Relaxed surfaces of SrCu2O4 (I41/a)

Miller indices refer to the conventional cell with roughly a = 6.0 Å, c = 9.7 Å. A slab's termination, or an adsorbate's site, needn't be the most stable one. Unless it was free, the lattice is the bulk crystal's, which may come from another functional.

A (001) slab (8 Cu, 16 O and 4 Sr atoms), relaxed in r2SCAN:
28
Lattice="5.9532 0 0 0 5.9532 0 0 0 24.8635" pbc="T T F"
Cu 0.104 1.489 8.406
O 1.023 3.022 8.483
O 5.138 5.909 8.484
Sr 3.081 4.466 8.796
O 1.507 0.441 9.111
O 4.654 2.537 9.112
Cu 0.136 3.164 10.09
Cu 0.072 5.767 10.09
O 1.741 3.658 10.805
O 4.421 5.274 10.806
Sr 3.081 1.489 11.141
O 0.941 0.056 11.691
O 5.221 2.924 11.691
Cu 1.593 4.466 12.431
Cu 4.569 4.466 12.432
O 3.918 0.056 13.173
O 2.245 2.924 13.172
Sr 0.104 1.489 13.723
O 4.718 3.658 14.058
O 1.444 5.274 14.057
Cu 3.113 3.164 14.773
Cu 3.049 5.767 14.773
O 4.484 0.441 15.753
O 1.678 2.537 15.751
Sr 0.104 4.466 16.067
O 4 3.022 16.38
O 2.161 5.909 16.38
Cu 3.08 1.489 16.458

A (001) slab with OH added as an adsorbate (8 Cu, 1 H, 17 O and 4 Sr atoms, net moment 1 μB), relaxed in r2SCAN with the first 18 atoms held:
30
Lattice="5.9532 0 0 0 5.9532 0 0 0 24.8635" pbc="T T F"
Cu 0.104 1.489 7.156
O 1.023 3.022 7.233
O 5.138 5.909 7.234
Sr 3.081 4.466 7.546
O 1.507 0.441 7.861
O 4.654 2.537 7.862
Cu 0.136 3.164 8.84
Cu 0.072 5.767 8.84
O 1.741 3.658 9.555
O 4.421 5.274 9.556
Sr 3.081 1.489 9.891
O 0.941 0.056 10.441
O 5.221 2.924 10.441
Cu 1.593 4.466 11.181
Cu 4.569 4.466 11.182
O 3.918 0.056 11.923
O 2.245 2.924 11.922
Sr 0.104 1.489 12.473
O 4.668 3.643 12.819
O 1.469 5.275 12.827
Cu 3.043 3.17 13.518
Cu 3.077 5.814 13.536
O 1.585 2.506 14.386
O 4.504 0.51 14.485
Sr 0.076 4.473 14.839
O 2.075 5.937 15.23
Cu 3.065 1.574 15.344
O 3.837 3.311 15.273
H 3.183 3.961 15.74
O 2.217 4.975 16.247

A (001) slab with OH added as an adsorbate (8 Cu, 1 H, 17 O and 4 Sr atoms, net moment 1 μB), relaxed in r2SCAN with the first 18 atoms held:
30
Lattice="5.9532 0 0 0 5.9532 0 0 0 24.8635" pbc="T T F"
Cu 0.104 1.489 7.156
O 1.023 3.022 7.233
O 5.138 5.909 7.234
Sr 3.081 4.466 7.546
O 1.507 0.441 7.861
O 4.654 2.537 7.862
Cu 0.136 3.164 8.84
Cu 0.072 5.767 8.84
O 1.741 3.658 9.555
O 4.421 5.274 9.556
Sr 3.081 1.489 9.891
O 0.941 0.056 10.441
O 5.221 2.924 10.441
Cu 1.593 4.466 11.181
Cu 4.569 4.466 11.182
O 3.918 0.056 11.923
O 2.245 2.924 11.922
Sr 0.104 1.489 12.473
O 4.742 3.661 12.819
O 1.453 5.285 12.823
Cu 3.162 3.106 13.52
Cu 3.063 5.781 13.529
O 1.586 2.605 14.214
O 4.509 0.503 14.418
Sr 0.121 4.5 14.883
O 4.047 2.985 15.143
O 2.323 5.776 15.21
Cu 3.269 1.373 15.459
O 2.035 2.195 16.52
H 2.469 3.062 16.595

A (001) slab (8 Cu, 16 O and 4 Sr atoms), relaxed in HSE06+D4 with the first 18 atoms held:
28
Lattice="5.9532 0 0 0 5.9532 0 0 0 24.8635" pbc="T T F"
Cu 0.104 1.489 7.156
O 1.023 3.022 7.233
O 5.138 5.909 7.234
Sr 3.081 4.466 7.546
O 1.507 0.441 7.861
O 4.654 2.537 7.862
Cu 0.136 3.164 8.84
Cu 0.072 5.767 8.84
O 1.741 3.658 9.555
O 4.421 5.274 9.556
Sr 3.081 1.489 9.891
O 0.941 0.056 10.441
O 5.221 2.924 10.441
Cu 1.593 4.466 11.181
Cu 4.569 4.466 11.182
O 3.918 0.056 11.923
O 2.245 2.924 11.922
Sr 0.104 1.489 12.473
O 4.711 3.658 12.794
O 1.451 5.274 12.793
Cu 3.116 3.153 13.507
Cu 3.045 5.778 13.507
O 4.466 0.445 14.479
O 1.695 2.532 14.477
Sr 0.104 4.466 14.771
O 3.993 3.019 15.103
O 2.168 5.912 15.103
Cu 3.08 1.489 15.199

A (001) slab with OH added as an adsorbate (8 Cu, 1 H, 17 O and 4 Sr atoms, net moment 1 μB), relaxed in HSE06+D4 with the first 18 atoms held:
30
Lattice="5.9532 0 0 0 5.9532 0 0 0 24.8635" pbc="T T F"
Cu 0.104 1.489 7.156
O 1.023 3.022 7.233
O 5.138 5.909 7.234
Sr 3.081 4.466 7.546
O 1.507 0.441 7.861
O 4.654 2.537 7.862
Cu 0.136 3.164 8.84
Cu 0.072 5.767 8.84
O 1.741 3.658 9.555
O 4.421 5.274 9.556
Sr 3.081 1.489 9.891
O 0.941 0.056 10.441
O 5.221 2.924 10.441
Cu 1.593 4.466 11.181
Cu 4.569 4.466 11.182
O 3.918 0.056 11.923
O 2.245 2.924 11.922
Sr 0.104 1.489 12.473
O 4.734 3.657 12.804
O 1.458 5.283 12.809
Cu 3.168 3.096 13.501
Cu 3.059 5.792 13.514
O 1.59 2.613 14.195
O 4.497 0.5 14.397
Sr 0.11 4.51 14.842
O 4.043 2.98 15.108
O 2.32 5.787 15.174
Cu 3.279 1.365 15.446
O 2.037 2.193 16.471
H 2.471 3.053 16.569
